Relaxed structures from a DFT study of Cu at the Σ5 (210)[001] symmetric tilt grain boundary in bcc Mo

They can include metastable forms and reference structures, such as a clean host or a free molecule. Learned potentials proposed many of the starting structures, and made any amorphous part.

A periodic cell (CuMo145), relaxed in r2SCAN with the first 21 atoms held:
146
Lattice="12.6031 0 0 0 7.0453 0 0 0 26.1918" pbc="T T T"
Mo 9.452 1.679 0
Mo 4.401 1.765 0.131
Mo 6.965 1.769 0.29
Mo 2.405 4.184 1.033
Mo 5.536 4.225 1.046
Mo 8.645 4.182 1.039
Mo 11.814 4.15 1.012
Mo 0.781 6.439 1.406
Mo 10.29 6.401 1.434
Mo 7.126 6.347 1.508
Mo 3.927 6.376 1.476
Mo 11.779 6.347 24.684
Mo 2.375 6.376 24.716
Mo 5.52 6.439 24.786
Mo 8.614 6.401 24.758
Mo 0.765 4.225 25.146
Mo 3.897 4.184 25.158
Mo 7.091 4.15 25.18
Mo 10.26 4.182 25.152
Mo 11.94 1.769 25.902
Mo 1.901 1.765 26.061
Mo 11.818 1.411 2.282
Mo 2.428 1.397 2.372
Mo 5.532 1.377 2.486
Mo 8.664 1.383 2.457
Mo 0.813 3.513 3.032
Mo 10.243 3.514 3.047
Mo 3.976 3.522 3.071
Mo 7.096 3.514 3.091
Mo 2.378 5.646 3.708
Mo 5.53 5.639 3.75
Mo 8.684 5.638 3.733
Mo 11.836 5.65 3.675
Mo 0.801 0.672 4.412
Mo 10.266 0.67 4.432
Mo 3.947 0.675 4.453
Mo 7.107 0.674 4.471
Mo 2.376 2.806 5.146
Mo 11.83 2.805 5.122
Mo 5.528 2.813 5.203
Mo 8.68 2.808 5.183
Mo 0.802 4.906 5.828
Mo 10.258 4.909 5.837
Mo 3.952 4.915 5.856
Mo 7.106 4.918 5.869
Mo 11.832 7.013 6.53
Mo 2.373 7.011 6.552
Mo 5.526 7.016 6.594
Mo 8.683 7.013 6.579
Mo 0.8 2.067 7.253
Mo 3.948 2.075 7.276
Mo 7.102 2.08 7.286
Mo 10.255 2.072 7.262
Mo 2.376 4.167 7.941
Mo 11.83 4.166 7.925
Mo 5.529 4.182 7.991
Mo 8.681 4.179 7.975
Mo 0.798 6.304 8.662
Mo 3.96 6.319 8.678
Mo 7.102 6.321 8.704
Mo 10.243 6.318 8.659
Mo 2.365 1.329 9.397
Mo 5.526 1.343 9.437
Mo 8.677 1.344 9.419
Mo 11.832 1.331 9.383
Mo 0.793 3.454 10.037
Mo 10.268 3.466 10.039
Mo 3.932 3.467 10.052
Mo 7.102 3.491 10.058
Mo 11.809 5.602 10.645
Mo 2.386 5.599 10.669
Mo 5.488 5.593 10.818
Mo 8.739 5.597 10.778
Mo 0.79 0.569 11.707
Mo 3.979 0.607 11.686
Mo 7.085 0.601 11.699
Mo 10.208 0.62 11.669
Mo 11.83 2.736 12.061
Mo 2.356 2.759 12.063
Mo 5.511 2.872 12.076
Mo 8.681 2.866 12.067
Cu 0.758 4.896 12.518
Mo 10.968 5.343 13.105
Mo 3.117 5.372 13.159
Mo 5.707 5.299 13.337
Mo 8.365 5.296 13.28
Mo 0.783 2.903 14.117
Mo 3.971 2.918 14.124
Mo 7.078 2.852 14.14
Mo 10.187 2.915 14.122
Mo 2.346 0.703 14.578
Mo 5.492 0.72 14.59
Mo 8.66 0.707 14.575
Mo 11.806 0.695 14.565
Mo 0.77 5.704 15.193
Mo 3.954 5.695 15.52
Mo 10.186 5.688 15.486
Mo 7.076 5.693 15.566
Mo 2.356 3.59 16.112
Mo 11.794 3.586 16.105
Mo 5.514 3.555 16.177
Mo 8.63 3.552 16.167
Mo 0.772 1.42 16.746
Mo 3.92 1.434 16.806
Mo 7.072 1.426 16.839
Mo 10.228 1.428 16.791
Mo 2.328 6.394 17.488
Mo 8.652 6.384 17.544
Mo 11.82 6.39 17.475
Mo 5.498 6.384 17.555
Mo 0.774 4.27 18.166
Mo 3.922 4.252 18.249
Mo 10.227 4.251 18.229
Mo 7.073 4.243 18.292
Mo 2.346 2.147 18.902
Mo 8.647 2.135 18.943
Mo 11.8 2.144 18.894
Mo 5.495 2.136 18.953
Mo 0.774 0.033 19.592
Mo 3.919 0.032 19.643
Mo 10.225 0.03 19.623
Mo 7.07 0.026 19.679
Mo 2.346 4.971 20.329
Mo 11.804 4.97 20.315
Mo 5.496 4.96 20.376
Mo 8.65 4.962 20.364
Mo 0.77 2.865 20.979
Mo 3.918 2.856 21.042
Mo 10.222 2.856 21.015
Mo 7.069 2.852 21.077
Mo 2.349 0.719 21.734
Mo 11.799 0.716 21.718
Mo 5.496 0.714 21.786
Mo 8.637 0.711 21.768
Mo 0.773 5.673 22.442
Mo 3.921 5.68 22.485
Mo 7.069 5.681 22.525
Mo 10.223 5.673 22.464
Mo 8.665 3.543 23.145
Mo 11.814 3.544 23.095
Mo 2.327 3.552 23.113
Mo 5.489 3.54 23.159
Mo 0.767 1.401 23.701
Mo 10.243 1.407 23.735
Mo 3.868 1.417 23.816
Mo 7.081 1.429 23.913

A periodic cell (CuMo145), relaxed in r2SCAN with the first 21 atoms held:
146
Lattice="12.6031 0 0 0 7.0453 0 0 0 26.1918" pbc="T T T"
Mo 9.452 1.679 0
Mo 4.401 1.765 0.131
Mo 6.965 1.769 0.29
Mo 2.405 4.184 1.033
Mo 5.536 4.225 1.046
Mo 8.645 4.182 1.039
Mo 11.814 4.15 1.012
Mo 0.781 6.439 1.406
Mo 10.29 6.401 1.434
Mo 7.126 6.347 1.508
Mo 3.927 6.376 1.476
Mo 11.779 6.347 24.684
Mo 2.375 6.376 24.716
Mo 5.52 6.439 24.786
Mo 8.614 6.401 24.758
Mo 0.765 4.225 25.146
Mo 3.897 4.184 25.158
Mo 7.091 4.15 25.18
Mo 10.26 4.182 25.152
Mo 11.94 1.769 25.902
Mo 1.901 1.765 26.061
Mo 11.819 1.411 2.281
Mo 2.425 1.399 2.375
Mo 5.529 1.377 2.486
Mo 8.663 1.383 2.455
Mo 0.812 3.515 3.035
Mo 10.243 3.513 3.045
Mo 3.974 3.523 3.073
Mo 7.094 3.513 3.09
Mo 2.376 5.649 3.712
Mo 8.682 5.636 3.729
Mo 11.834 5.651 3.675
Mo 5.526 5.639 3.75
Mo 0.799 0.674 4.415
Mo 10.265 0.668 4.431
Mo 3.943 0.677 4.456
Mo 7.103 0.674 4.468
Mo 11.829 2.805 5.122
Mo 2.373 2.81 5.156
Mo 5.521 2.813 5.202
Mo 8.678 2.807 5.173
Mo 0.8 4.909 5.829
Mo 10.255 4.906 5.837
Mo 3.945 4.919 5.858
Mo 7.1 4.916 5.867
Mo 11.829 7.013 6.531
Mo 2.369 7.015 6.564
Mo 5.516 7.017 6.593
Mo 8.68 7.012 6.567
Mo 0.796 2.074 7.254
Mo 3.94 2.081 7.279
Mo 7.095 2.076 7.284
Mo 10.252 2.066 7.26
Mo 11.827 4.166 7.924
Mo 2.369 4.18 7.964
Mo 5.519 4.183 7.989
Mo 8.674 4.168 7.952
Mo 0.804 6.318 8.653
Mo 3.942 6.321 8.698
Mo 7.083 6.322 8.683
Mo 10.247 6.305 8.668
Mo 2.366 1.343 9.412
Mo 5.514 1.345 9.436
Mo 8.675 1.333 9.405
Mo 11.816 1.331 9.384
Mo 0.771 3.464 10.032
Mo 10.244 3.455 10.041
Mo 3.935 3.491 10.052
Mo 7.105 3.47 10.057
Mo 11.836 5.6 10.646
Mo 8.655 5.602 10.673
Mo 2.304 5.597 10.779
Mo 5.558 5.596 10.812
Mo 0.826 0.624 11.667
Mo 3.945 0.601 11.694
Mo 7.054 0.611 11.692
Mo 10.243 0.57 11.712
Mo 11.809 2.747 12.063
Mo 8.678 2.756 12.068
Mo 2.351 2.871 12.063
Mo 5.52 2.871 12.075
Cu 10.272 4.899 12.523
Mo 0.055 5.369 13.106
Mo 7.906 5.36 13.16
Mo 2.649 5.301 13.281
Mo 5.311 5.299 13.329
Mo 0.833 2.925 14.115
Mo 3.942 2.854 14.137
Mo 7.047 2.916 14.127
Mo 10.238 2.903 14.12
Mo 2.354 0.712 14.568
Mo 5.524 0.718 14.587
Mo 8.672 0.705 14.582
Mo 11.813 0.699 14.566
Mo 10.242 5.703 15.2
Mo 0.826 5.691 15.488
Mo 7.061 5.693 15.518
Mo 3.941 5.695 15.562
Mo 8.654 3.589 16.119
Mo 11.818 3.589 16.106
Mo 2.38 3.556 16.16
Mo 5.496 3.555 16.176
Mo 0.777 1.433 16.784
Mo 3.937 1.427 16.832
Mo 7.091 1.433 16.81
Mo 10.233 1.421 16.753
Mo 2.357 6.387 17.536
Mo 8.68 6.393 17.497
Mo 11.789 6.394 17.476
Mo 5.516 6.386 17.553
Mo 0.78 4.254 18.223
Mo 10.234 4.271 18.172
Mo 3.94 4.245 18.282
Mo 7.091 4.252 18.257
Mo 2.357 2.138 18.933
Mo 8.657 2.147 18.912
Mo 11.802 2.147 18.893
Mo 5.513 2.136 18.953
Mo 0.773 0.034 19.613
Mo 10.225 0.032 19.602
Mo 3.938 0.027 19.663
Mo 7.09 0.033 19.659
Mo 8.659 4.967 20.341
Mo 11.799 4.971 20.315
Mo 2.354 4.967 20.351
Mo 5.514 4.962 20.376
Mo 0.772 2.859 20.998
Mo 10.224 2.864 20.996
Mo 3.93 2.854 21.054
Mo 7.081 2.856 21.064
Mo 2.358 0.714 21.75
Mo 11.798 0.718 21.717
Mo 5.508 0.714 21.785
Mo 8.646 0.717 21.752
Mo 0.774 5.672 22.447
Mo 3.932 5.677 22.495
Mo 7.079 5.687 22.515
Mo 10.225 5.676 22.458
Mo 2.33 3.547 23.122
Mo 8.668 3.548 23.134
Mo 11.812 3.545 23.094
Mo 5.497 3.542 23.158
Mo 0.767 1.399 23.706
Mo 10.242 1.409 23.731
Mo 3.874 1.416 23.82
Mo 7.09 1.431 23.91

A periodic cell (CuMo145), relaxed in r2SCAN with the first 21 atoms held:
146
Lattice="12.6031 0 0 0 7.0453 0 0 0 26.1918" pbc="T T T"
Mo 9.452 1.679 0
Mo 4.401 1.765 0.131
Mo 6.965 1.769 0.29
Mo 2.405 4.184 1.033
Mo 5.536 4.225 1.046
Mo 8.645 4.182 1.039
Mo 11.814 4.15 1.012
Mo 0.781 6.439 1.406
Mo 10.29 6.401 1.434
Mo 7.126 6.347 1.508
Mo 3.927 6.376 1.476
Mo 11.779 6.347 24.684
Mo 2.375 6.376 24.716
Mo 5.52 6.439 24.786
Mo 8.614 6.401 24.758
Mo 0.765 4.225 25.146
Mo 3.897 4.184 25.158
Mo 7.091 4.15 25.18
Mo 10.26 4.182 25.152
Mo 11.94 1.769 25.902
Mo 1.901 1.765 26.061
Mo 11.818 1.412 2.284
Mo 2.425 1.397 2.37
Mo 5.534 1.376 2.484
Mo 8.668 1.384 2.457
Mo 0.813 3.513 3.034
Mo 3.976 3.52 3.068
Mo 7.098 3.513 3.09
Mo 10.245 3.517 3.051
Mo 2.378 5.646 3.704
Mo 5.532 5.636 3.745
Mo 8.687 5.639 3.735
Mo 11.835 5.652 3.681
Mo 0.8 0.673 4.414
Mo 3.948 0.672 4.447
Mo 10.268 0.672 4.438
Mo 7.111 0.672 4.469
Mo 2.374 2.805 5.141
Mo 11.831 2.808 5.133
Mo 5.53 2.809 5.191
Mo 8.686 2.808 5.186
Mo 0.801 4.908 5.827
Mo 10.261 4.911 5.842
Mo 3.953 4.911 5.851
Mo 7.111 4.914 5.867
Mo 2.372 7.012 6.545
Mo 11.831 7.015 6.543
Mo 5.531 7.011 6.578
Mo 8.692 7.013 6.587
Mo 0.799 2.073 7.252
Mo 3.951 2.067 7.27
Mo 7.11 2.073 7.283
Mo 10.259 2.077 7.268
Mo 2.376 4.166 7.93
Mo 11.833 4.177 7.95
Mo 5.534 4.167 7.962
Mo 8.688 4.18 7.983
Mo 0.789 6.318 8.647
Mo 3.953 6.306 8.677
Mo 7.119 6.319 8.687
Mo 10.258 6.317 8.688
Mo 2.379 1.332 9.389
Mo 5.522 1.33 9.415
Mo 8.685 1.34 9.434
Mo 11.831 1.342 9.4
Mo 0.817 3.464 10.029
Mo 3.946 3.456 10.047
Mo 10.262 3.485 10.042
Mo 7.092 3.468 10.056
Mo 2.357 5.602 10.64
Mo 5.543 5.598 10.686
Mo 8.66 5.589 10.82
Mo 11.895 5.599 10.76
Mo 0.756 0.629 11.661
Mo 3.942 0.568 11.719
Mo 7.132 0.604 11.695
Mo 10.235 0.602 11.689
Mo 2.377 2.737 12.062
Mo 5.511 2.768 12.069
Mo 8.669 2.876 12.076
Mo 11.834 2.87 12.058
Cu 3.886 4.902 12.528
Mo 1.482 5.348 13.085
Mo 6.232 5.383 13.188
Mo 8.82 5.308 13.344
Mo 11.483 5.304 13.255
Mo 0.734 2.924 14.117
Mo 3.934 2.905 14.123
Mo 7.119 2.924 14.124
Mo 10.224 2.861 14.134
Mo 2.349 0.702 14.566
Mo 5.491 0.716 14.593
Mo 8.635 0.727 14.586
Mo 11.809 0.71 14.562
Mo 3.917 5.707 15.208
Mo 0.728 5.694 15.473
Mo 7.095 5.7 15.532
Mo 10.221 5.699 15.556
Mo 2.342 3.59 16.108
Mo 5.502 3.594 16.127
Mo 8.659 3.562 16.174
Mo 11.778 3.558 16.154
Mo 0.778 1.434 16.781
Mo 3.922 1.423 16.762
Mo 7.064 1.44 16.812
Mo 10.22 1.432 16.823
Mo 2.369 6.393 17.478
Mo 5.475 6.397 17.506
Mo 11.804 6.392 17.528
Mo 8.642 6.391 17.55
Mo 0.778 4.257 18.218
Mo 3.923 4.272 18.185
Mo 10.219 4.248 18.27
Mo 7.064 4.256 18.261
Mo 2.353 2.149 18.899
Mo 5.491 2.15 18.92
Mo 8.636 2.14 18.947
Mo 11.799 2.139 18.925
Mo 0.784 0.036 19.612
Mo 3.926 0.035 19.618
Mo 10.213 0.029 19.646
Mo 7.056 0.037 19.661
Mo 2.356 4.973 20.326
Mo 11.802 4.97 20.338
Mo 5.492 4.968 20.352
Mo 8.638 4.966 20.366
Mo 0.775 2.863 20.996
Mo 3.921 2.865 21.021
Mo 10.215 2.857 21.029
Mo 7.061 2.859 21.065
Mo 2.357 0.721 21.732
Mo 11.797 0.715 21.733
Mo 5.492 0.721 21.768
Mo 8.63 0.714 21.77
Mo 0.777 5.675 22.448
Mo 3.924 5.685 22.478
Mo 7.063 5.688 22.515
Mo 10.217 5.672 22.475
Mo 5.487 3.549 23.145
Mo 8.659 3.544 23.144
Mo 11.815 3.543 23.104
Mo 2.332 3.555 23.111
Mo 0.771 1.401 23.705
Mo 10.239 1.408 23.738
Mo 3.871 1.421 23.812
Mo 7.076 1.433 23.91

A periodic cell (CuMo145), relaxed in r2SCAN with the first 21 atoms held:
146
Lattice="12.6031 0 0 0 7.0453 0 0 0 26.1918" pbc="T T T"
Mo 9.452 1.679 0
Mo 4.401 1.765 0.131
Mo 6.965 1.769 0.29
Mo 2.405 4.184 1.033
Mo 5.536 4.225 1.046
Mo 8.645 4.182 1.039
Mo 11.814 4.15 1.012
Mo 0.781 6.439 1.406
Mo 10.29 6.401 1.434
Mo 7.126 6.347 1.508
Mo 3.927 6.376 1.476
Mo 11.779 6.347 24.684
Mo 2.375 6.376 24.716
Mo 5.52 6.439 24.786
Mo 8.614 6.401 24.758
Mo 0.765 4.225 25.146
Mo 3.897 4.184 25.158
Mo 7.091 4.15 25.18
Mo 10.26 4.182 25.152
Mo 11.94 1.769 25.902
Mo 1.901 1.765 26.061
Mo 11.813 1.42 2.283
Mo 2.422 1.409 2.374
Mo 5.53 1.383 2.483
Mo 8.66 1.395 2.46
Mo 0.808 3.524 3.032
Mo 10.239 3.531 3.05
Mo 3.972 3.53 3.069
Mo 7.093 3.527 3.09
Mo 2.373 5.659 3.697
Mo 5.526 5.652 3.749
Mo 8.681 5.655 3.728
Mo 11.83 5.667 3.681
Mo 0.796 0.691 4.413
Mo 3.94 0.692 4.45
Mo 10.26 0.69 4.431
Mo 7.104 0.692 4.466
Mo 11.827 2.825 5.126
Mo 2.369 2.834 5.157
Mo 5.521 2.829 5.193
Mo 8.676 2.833 5.185
Mo 0.794 4.929 5.819
Mo 3.944 4.934 5.844
Mo 10.251 4.932 5.837
Mo 7.101 4.936 5.865
Mo 2.364 7.037 6.537
Mo 11.818 7.044 6.527
Mo 5.525 0.001 6.574
Mo 8.679 7.039 6.577
Mo 0.792 2.103 7.247
Mo 3.936 2.103 7.269
Mo 7.094 2.105 7.288
Mo 10.251 2.104 7.268
Mo 11.82 4.206 7.924
Mo 2.365 4.225 7.979
Mo 5.52 4.207 7.964
Mo 8.673 4.215 7.984
Mo 0.764 6.355 8.619
Mo 3.964 6.355 8.642
Mo 7.103 6.345 8.689
Mo 10.235 6.343 8.669
Mo 2.361 1.319 9.415
Mo 5.514 1.382 9.407
Mo 8.667 1.368 9.425
Mo 11.816 1.382 9.375
Mo 0.806 3.504 10.016
Mo 3.909 3.507 10.033
Mo 10.255 3.514 10.048
Mo 7.076 3.517 10.065
Mo 11.867 5.643 10.646
Cu 2.354 5.71 10.556
Mo 5.448 5.639 10.683
Mo 8.674 5.619 10.825
Mo 7.113 0.616 11.672
Mo 10.207 0.627 11.653
Mo 0.746 0.676 11.671
Mo 3.978 0.661 11.695
Mo 2.352 2.819 12.049
Mo 11.85 2.861 12.044
Mo 5.465 2.869 12.056
Mo 8.666 2.89 12.077
Mo 1.008 5.277 12.807
Mo 3.598 5.271 12.867
Mo 11.146 5.347 13.123
Mo 6.057 5.348 13.177
Mo 8.609 5.268 13.383
Mo 7.095 2.842 14.127
Mo 10.214 2.848 14.124
Mo 0.76 2.921 14.101
Mo 3.956 2.915 14.113
Mo 2.351 0.623 14.494
Mo 5.471 0.675 14.542
Mo 11.847 0.659 14.511
Mo 8.66 0.697 14.59
Mo 0.763 5.641 15.366
Mo 3.969 5.647 15.414
Mo 10.218 5.658 15.543
Mo 7.087 5.66 15.565
Mo 2.358 3.53 16.122
Mo 11.788 3.522 16.133
Mo 5.524 3.517 16.155
Mo 8.649 3.522 16.172
Mo 0.78 1.386 16.752
Mo 3.928 1.388 16.78
Mo 7.077 1.395 16.826
Mo 10.229 1.394 16.806
Mo 2.355 6.359 17.497
Mo 5.495 6.356 17.533
Mo 11.816 6.36 17.504
Mo 8.653 6.354 17.551
Mo 0.78 4.225 18.199
Mo 3.93 4.224 18.227
Mo 7.076 4.216 18.283
Mo 10.229 4.217 18.255
Mo 2.354 2.118 18.905
Mo 5.497 2.112 18.936
Mo 8.647 2.108 18.945
Mo 11.805 2.113 18.91
Mo 0.784 0.006 19.599
Mo 3.926 0.005 19.629
Mo 10.226 0.004 19.639
Mo 7.066 0.005 19.674
Mo 2.355 4.947 20.332
Mo 11.807 4.946 20.329
Mo 5.498 4.939 20.366
Mo 8.649 4.94 20.365
Mo 0.776 2.84 20.989
Mo 3.922 2.837 21.034
Mo 10.223 2.836 21.026
Mo 7.068 2.835 21.076
Mo 2.356 0.701 21.734
Mo 11.801 0.697 21.726
Mo 5.497 0.698 21.777
Mo 8.636 0.694 21.768
Mo 0.777 5.658 22.444
Mo 3.924 5.668 22.48
Mo 7.069 5.672 22.524
Mo 10.223 5.657 22.471
Mo 2.331 3.539 23.115
Mo 8.663 3.529 23.148
Mo 11.815 3.53 23.101
Mo 5.49 3.531 23.155
Mo 0.771 1.389 23.706
Mo 10.241 1.397 23.739
Mo 3.873 1.409 23.816
Mo 7.077 1.424 23.914

A periodic cell (CuMo145), relaxed in r2SCAN with the first 21 atoms held:
146
Lattice="12.6031 0 0 0 7.0453 0 0 0 26.1918" pbc="T T T"
Mo 9.452 1.679 0
Mo 4.401 1.765 0.131
Mo 6.965 1.769 0.29
Mo 2.405 4.184 1.033
Mo 5.536 4.225 1.046
Mo 8.645 4.182 1.039
Mo 11.814 4.15 1.012
Mo 0.781 6.439 1.406
Mo 10.29 6.401 1.434
Mo 7.126 6.347 1.508
Mo 3.927 6.376 1.476
Mo 11.779 6.347 24.684
Mo 2.375 6.376 24.716
Mo 5.52 6.439 24.786
Mo 8.614 6.401 24.758
Mo 0.765 4.225 25.146
Mo 3.897 4.184 25.158
Mo 7.091 4.15 25.18
Mo 10.26 4.182 25.152
Mo 11.94 1.769 25.902
Mo 1.901 1.765 26.061
Mo 11.821 1.422 2.284
Mo 2.43 1.407 2.372
Mo 5.532 1.391 2.491
Mo 8.662 1.393 2.455
Mo 0.813 3.526 3.032
Mo 10.244 3.525 3.046
Mo 3.975 3.537 3.072
Mo 7.096 3.529 3.09
Mo 2.377 5.665 3.711
Mo 5.53 5.657 3.743
Mo 8.686 5.655 3.733
Mo 11.836 5.664 3.667
Mo 0.8 0.694 4.413
Mo 10.268 0.689 4.43
Mo 3.948 0.696 4.45
Mo 7.105 0.695 4.466
Mo 2.373 2.828 5.147
Mo 11.831 2.836 5.136
Mo 5.526 2.841 5.202
Mo 8.684 2.827 5.176
Mo 0.802 4.931 5.818
Mo 10.259 4.93 5.828
Mo 3.951 4.94 5.853
Mo 7.105 4.941 5.865
Mo 2.378 0.003 6.545
Mo 11.832 7.04 6.52
Mo 8.679 0 6.563
Mo 5.525 7.044 6.587
Mo 0.796 2.106 7.247
Mo 3.945 2.11 7.279
Mo 7.105 2.109 7.288
Mo 10.259 2.103 7.257
Mo 2.375 4.209 7.937
Mo 5.528 4.22 7.994
Mo 8.682 4.209 7.952
Mo 11.83 4.226 7.968
Mo 0.821 6.356 8.619
Mo 10.229 6.356 8.628
Mo 3.959 6.348 8.68
Mo 7.093 6.349 8.689
Mo 11.827 1.323 9.406
Mo 2.371 1.385 9.386
Mo 5.523 1.373 9.434
Mo 8.677 1.384 9.397
Mo 0.772 3.509 10.017
Mo 10.274 3.506 10.024
Mo 3.931 3.519 10.057
Mo 7.112 3.521 10.065
Cu 11.824 5.713 10.55
Mo 2.314 5.645 10.653
Mo 8.739 5.644 10.671
Mo 5.522 5.624 10.834
Mo 3.976 0.627 11.664
Mo 7.067 0.621 11.675
Mo 0.837 0.676 11.672
Mo 10.209 0.667 11.681
Mo 11.822 2.815 12.047
Mo 2.325 2.87 12.046
Mo 5.516 2.895 12.08
Mo 8.714 2.862 12.052
Mo 0.533 5.279 12.818
Mo 10.543 5.267 12.847
Mo 2.996 5.358 13.136
Mo 8.079 5.332 13.159
Mo 5.531 5.272 13.393
Mo 7.07 2.841 14.13
Mo 0.804 2.926 14.101
Mo 3.952 2.852 14.125
Mo 10.212 2.912 14.11
Mo 11.812 0.622 14.49
Mo 2.32 0.669 14.522
Mo 8.691 0.669 14.535
Mo 5.504 0.703 14.596
Mo 0.807 5.648 15.375
Mo 10.197 5.646 15.395
Mo 3.941 5.664 15.553
Mo 7.072 5.663 15.561
Mo 2.373 3.525 16.138
Mo 8.634 3.52 16.148
Mo 11.803 3.533 16.118
Mo 5.505 3.524 16.178
Mo 0.774 1.392 16.755
Mo 3.928 1.399 16.817
Mo 7.077 1.397 16.826
Mo 10.227 1.388 16.769
Mo 2.343 6.363 17.512
Mo 8.66 6.358 17.525
Mo 11.803 6.362 17.49
Mo 5.504 6.356 17.557
Mo 0.776 4.228 18.202
Mo 10.227 4.227 18.212
Mo 3.929 4.222 18.268
Mo 7.078 4.218 18.281
Mo 2.349 2.117 18.916
Mo 8.651 2.114 18.929
Mo 11.799 2.118 18.898
Mo 5.502 2.11 18.953
Mo 0.771 0.008 19.599
Mo 10.223 0.006 19.612
Mo 3.924 0.008 19.656
Mo 7.079 0.006 19.673
Mo 2.349 4.948 20.342
Mo 11.8 4.948 20.32
Mo 5.503 4.94 20.375
Mo 8.653 4.943 20.356
Mo 0.77 2.841 20.99
Mo 10.222 2.839 21.008
Mo 3.922 2.838 21.051
Mo 7.073 2.835 21.076
Mo 2.352 0.7 21.742
Mo 11.798 0.7 21.718
Mo 5.501 0.698 21.785
Mo 8.641 0.697 21.761
Mo 0.772 5.659 22.443
Mo 3.924 5.667 22.492
Mo 7.073 5.672 22.524
Mo 10.223 5.661 22.461
Mo 2.328 3.538 23.12
Mo 8.665 3.533 23.142
Mo 11.813 3.532 23.097
Mo 5.492 3.53 23.161
Mo 0.767 1.389 23.707
Mo 10.241 1.399 23.735
Mo 3.871 1.41 23.82
Mo 7.083 1.424 23.915

A periodic cell (CuMo145), relaxed in r2SCAN with the first 21 atoms held:
146
Lattice="12.6031 0 0 0 7.0453 0 0 0 26.1918" pbc="T T T"
Mo 9.452 1.679 0
Mo 4.401 1.765 0.131
Mo 6.965 1.769 0.29
Mo 2.405 4.184 1.033
Mo 5.536 4.225 1.046
Mo 8.645 4.182 1.039
Mo 11.814 4.15 1.012
Mo 0.781 6.439 1.406
Mo 10.29 6.401 1.434
Mo 7.126 6.347 1.508
Mo 3.927 6.376 1.476
Mo 11.779 6.347 24.684
Mo 2.375 6.376 24.716
Mo 5.52 6.439 24.786
Mo 8.614 6.401 24.758
Mo 0.765 4.225 25.146
Mo 3.897 4.184 25.158
Mo 7.091 4.15 25.18
Mo 10.26 4.182 25.152
Mo 11.94 1.769 25.902
Mo 1.901 1.765 26.061
Mo 11.819 1.422 2.287
Mo 2.424 1.409 2.371
Mo 5.531 1.391 2.487
Mo 8.665 1.393 2.454
Mo 0.809 3.532 3.038
Mo 10.245 3.53 3.05
Mo 3.973 3.534 3.069
Mo 7.096 3.526 3.087
Mo 2.372 5.666 3.711
Mo 5.528 5.653 3.733
Mo 8.686 5.655 3.732
Mo 11.835 5.67 3.677
Mo 0.796 0.697 4.415
Mo 3.943 0.695 4.448
Mo 10.268 0.691 4.431
Mo 7.105 0.694 4.465
Mo 2.372 2.829 5.149
Mo 11.829 2.836 5.137
Mo 5.524 2.842 5.201
Mo 8.681 2.827 5.175
Mo 0.796 4.935 5.83
Mo 3.944 4.939 5.843
Mo 10.259 4.933 5.838
Mo 7.105 4.938 5.853
Mo 2.358 0.002 6.546
Mo 11.831 7.044 6.543
Mo 8.694 0 6.561
Mo 5.522 7.043 6.563
Mo 0.797 2.108 7.262
Mo 3.944 2.107 7.267
Mo 7.099 2.107 7.273
Mo 10.254 2.107 7.269
Mo 2.367 4.21 7.939
Mo 8.684 4.208 7.949
Mo 5.524 4.231 7.998
Mo 11.829 4.216 7.962
Mo 3.919 6.362 8.639
Mo 7.123 6.361 8.644
Mo 0.784 6.345 8.665
Mo 10.263 6.346 8.67
Mo 5.519 1.326 9.43
Mo 2.365 1.384 9.387
Mo 8.677 1.385 9.394
Mo 11.825 1.369 9.408
Mo 0.804 3.517 10.046
Mo 3.964 3.51 10.031
Mo 7.072 3.514 10.033
Mo 10.233 3.517 10.048
Cu 5.514 5.716 10.564
Mo 2.424 5.644 10.664
Mo 8.621 5.644 10.662
Mo 11.823 5.622 10.817
Mo 0.762 0.627 11.655
Mo 10.273 0.63 11.656
Mo 3.897 0.67 11.694
Mo 7.134 0.677 11.69
Mo 2.404 2.87 12.048
Mo 5.517 2.825 12.053
Mo 8.625 2.874 12.053
Mo 11.814 2.893 12.069
Mo 4.229 5.277 12.849
Mo 6.823 5.285 12.836
Mo 9.284 5.372 13.145
Mo 1.769 5.353 13.151
Mo 11.822 5.272 13.374
Mo 0.767 2.849 14.121
Mo 3.91 2.918 14.111
Mo 7.103 2.931 14.111
Mo 10.25 2.855 14.121
Mo 5.508 0.628 14.504
Mo 2.394 0.672 14.521
Mo 8.614 0.675 14.526
Mo 11.803 0.7 14.579
Mo 3.903 5.646 15.4
Mo 7.106 5.648 15.394
Mo 0.769 5.662 15.547
Mo 10.238 5.662 15.549
Mo 2.335 3.521 16.142
Mo 5.502 3.53 16.136
Mo 8.669 3.522 16.147
Mo 11.805 3.525 16.163
Mo 0.778 1.399 16.802
Mo 3.932 1.387 16.777
Mo 7.073 1.389 16.777
Mo 10.223 1.397 16.807
Mo 2.366 6.361 17.513
Mo 5.503 6.359 17.513
Mo 8.638 6.361 17.522
Mo 11.803 6.359 17.536
Mo 3.933 4.226 18.224
Mo 7.075 4.226 18.233
Mo 0.78 4.219 18.252
Mo 10.222 4.221 18.257
Mo 2.36 2.114 18.919
Mo 5.502 2.118 18.922
Mo 8.639 2.115 18.926
Mo 11.799 2.11 18.929
Mo 0.785 0.007 19.631
Mo 3.939 0.007 19.628
Mo 7.065 0.009 19.643
Mo 10.208 0.007 19.639
Mo 2.36 4.947 20.343
Mo 11.799 4.947 20.341
Mo 5.502 4.943 20.354
Mo 8.64 4.944 20.355
Mo 0.775 2.841 21.01
Mo 3.928 2.839 21.033
Mo 10.214 2.839 21.025
Mo 7.068 2.839 21.055
Mo 2.36 0.7 21.743
Mo 11.796 0.697 21.735
Mo 5.5 0.702 21.768
Mo 8.632 0.698 21.759
Mo 0.777 5.659 22.457
Mo 3.929 5.669 22.481
Mo 7.067 5.676 22.511
Mo 10.217 5.66 22.471
Mo 2.333 3.538 23.121
Mo 5.492 3.536 23.147
Mo 8.661 3.533 23.141
Mo 11.812 3.53 23.108
Mo 0.77 1.39 23.711
Mo 10.237 1.4 23.738
Mo 3.876 1.41 23.817
Mo 7.08 1.426 23.911
